Relaxed structures from a DFT study of gaseous ZnCl(OiPr); name: chloro(isopropoxo)zinc

They can include metastable forms and fragments. An ion may have rearranged or come apart. Learned potentials proposed many of the starting structures.

The neutral form of ZnCl(OiPr) (3 C, 1 Cl, 7 H, 1 O and 1 Zn atoms, singlet), relaxed in ωB97X-D3(BJ):
13
pbc="F F F"
Zn -1.259 1.83 -0.64
Cl -1.235 3.913 -0.771
C -0.026 -0.395 1.387
C -0.306 -0.715 -0.079
C 0.937 -0.543 -0.948
O -1.383 0.065 -0.573
H -0.941 -0.509 1.987
H 0.752 -1.053 1.806
H 0.33 0.648 1.49
H -0.637 -1.769 -0.149
H 1.755 -1.207 -0.625
H 0.704 -0.762 -2.001
H 1.309 0.498 -0.884

The cation of ZnCl(OiPr) (3 C, 1 Cl, 7 H, 1 O and 1 Zn atoms, charge +1, doublet), relaxed in ωB97X-D3(BJ):
13
pbc="F F F"
Zn -1.272 1.918 -0.878
Cl -1.131 3.803 -1.658
C 0.024 -0.634 1.544
C -0.315 -0.657 -0.036
C 0.875 -0.311 -0.902
O -1.375 0.186 -0.136
H -0.87 -0.89 2.126
H 0.804 -1.4 1.66
H 0.406 0.361 1.808
H -0.702 -1.692 -0.154
H 1.696 -1.024 -0.743
H 0.598 -0.356 -1.968
H 1.264 0.696 -0.663

The anion of ZnCl(OiPr) (3 C, 1 Cl, 7 H, 1 O and 1 Zn atoms, charge -1, doublet), relaxed in ωB97X-D3(BJ):
13
pbc="F F F"
Zn 1.12 -2.637 0.285
Cl -0.958 -3.493 -0.224
C 0.584 1.337 -0.834
C 0.133 -0.001 -0.234
C -0.778 0.225 0.98
O 1.259 -0.753 0.111
H -0.275 1.96 -1.146
H 1.226 1.157 -1.711
H 1.176 1.899 -0.091
H -0.48 -0.523 -1.003
H -1.664 0.835 0.723
H -0.213 0.737 1.779
H -1.13 -0.745 1.366
